Relaxed crystal structures

LiSi2BO6 (I-42d), relaxed in PBE:
{"group": "I-42d", "cell": {"a": 4.449, "c": 21.934}, "sites": [["B", "4a", 0, 0, 0], ["Li", "4b", 0, 0, 0.5], ["Si", "8c", 0, 0, 0.3301], ["O", "16e", 0.2394, 0.1503, 0.0371], ["O", "8d", 0.6514, 0.25, 0.125]]}

Zr3Si2O4 (I4/mmm), relaxed in PBE:
{"group": "I4/mmm", "cell": {"a": 3.651, "c": 18.697}, "sites": [["Zr", "2a", 0, 0, 0], ["Zr", "4e", 0, 0, 0.3689], ["Si", "4d", 0, 0.5, 0.25], ["O", "8g", 0, 0.5, 0.068]]}
